Relaxed surfaces of BaCuSn3 (Cmmm)

Miller indices refer to the conventional cell with roughly a = 4.7 Å, b = 24.7 Å, c = 4.8 Å. A slab's termination, or an adsorbate's site, needn't be the most stable one. Unless it was free, the lattice is the bulk crystal's, which may come from another functional.

A (131) slab with N added as an adsorbate (6 Ba, 6 Cu, 1 N and 18 Sn atoms), relaxed in RPBE with the first 16 atoms held:
31
Lattice="6.8163 0 0 -1.8233 13.6288 0 0 0 23.2097" pbc="T T F"
Sn 1.716 8.515 6.637
Sn 3.341 12.847 6.873
Ba 3.38 5.282 7.091
Ba 5.015 9.712 7.092
Cu 0.008 3.858 7.222
Sn -0.397 12.915 7.39
Sn -0.068 6.458 7.501
Sn 1.984 2.123 7.556
Sn 5.006 2.001 7.725
Cu 1.511 10.959 7.662
Sn 5.038 7.289 9.816
Sn 3.306 11.631 9.811
Cu 3.46 2.574 9.939
Sn 0.16 11.537 10.181
Ba 1.653 8.353 10.317
Ba 0.011 3.999 10.393
Sn 1.527 0.811 10.542
Sn 3.384 5.079 10.797
Cu 5.023 9.779 10.759
Sn 5.172 0.71 10.917
Cu 0.175 1.134 12.996
Sn 3.485 10.335 12.956
Sn 1.753 5.922 13.064
Sn -0.323 10.16 13.153
Sn 0.352 12.975 13.274
Cu 1.686 8.477 13.471
Ba 3.582 2.699 13.733
Ba 5.148 6.815 13.828
Sn 3.32 13.056 13.952
Sn 0.219 3.57 14.176
N 5.246 4.409 14.466

A (131) slab with N added as an adsorbate (6 Ba, 6 Cu, 1 N and 18 Sn atoms), relaxed in RPBE with the first 16 atoms held:
31
Lattice="6.8163 0 0 -1.8233 13.6288 0 0 0 23.2097" pbc="T T F"
Sn 1.716 8.515 6.637
Sn 3.341 12.847 6.873
Ba 3.38 5.282 7.091
Ba 5.015 9.712 7.092
Cu 0.008 3.858 7.222
Sn -0.397 12.915 7.39
Sn -0.068 6.458 7.501
Sn 1.984 2.123 7.556
Sn 5.006 2.001 7.725
Cu 1.511 10.959 7.662
Sn 5.038 7.289 9.816
Sn 3.306 11.631 9.811
Cu 3.46 2.574 9.939
Sn 0.16 11.537 10.181
Ba 1.653 8.353 10.317
Ba 0.011 3.999 10.393
Sn 1.42 0.796 10.353
Cu 5.029 9.78 10.745
Sn 5.078 0.682 10.857
Sn 3.415 5.115 10.914
Cu -0.013 1.218 12.876
N 0.653 2.974 12.889
Sn 3.443 10.555 12.885
Sn -0.332 10.339 13.116
Sn 0.241 13.105 13.148
Sn 1.783 6.194 13.279
Ba 3.112 2.773 13.53
Cu 1.684 8.734 13.466
Ba 5.02 7.355 13.609
Sn 3.23 13.222 13.953
Sn -0.23 4.323 14.141

A (131) slab (6 Ba, 6 Cu and 18 Sn atoms), relaxed in RPBE with the first 16 atoms held:
30
Lattice="6.8163 0 0 -1.8233 13.6288 0 0 0 23.2097" pbc="T T F"
Sn 1.716 8.515 6.637
Sn 3.341 12.847 6.873
Ba 3.38 5.282 7.091
Ba 5.015 9.712 7.092
Cu 0.008 3.858 7.222
Sn -0.397 12.915 7.39
Sn -0.068 6.458 7.501
Sn 1.984 2.123 7.556
Sn 5.006 2.001 7.725
Cu 1.511 10.959 7.662
Sn 5.038 7.289 9.816
Sn 3.306 11.631 9.811
Cu 3.46 2.574 9.939
Sn 0.16 11.537 10.181
Ba 1.653 8.353 10.317
Ba 0.011 3.999 10.393
Sn 1.5 0.819 10.517
Cu 5.023 9.781 10.769
Sn 5.204 0.727 10.869
Sn 3.423 5.065 10.882
Sn 3.495 10.322 12.996
Cu 0.138 1.373 13.055
Sn 1.717 5.884 13.204
Sn -0.323 10.214 13.156
Sn 0.219 13.055 13.317
Cu 1.659 8.487 13.5
Ba 3.457 2.63 13.61
Ba 5.093 7.061 13.629
Sn 3.295 13.111 13.793
Sn -0.052 3.821 14.079
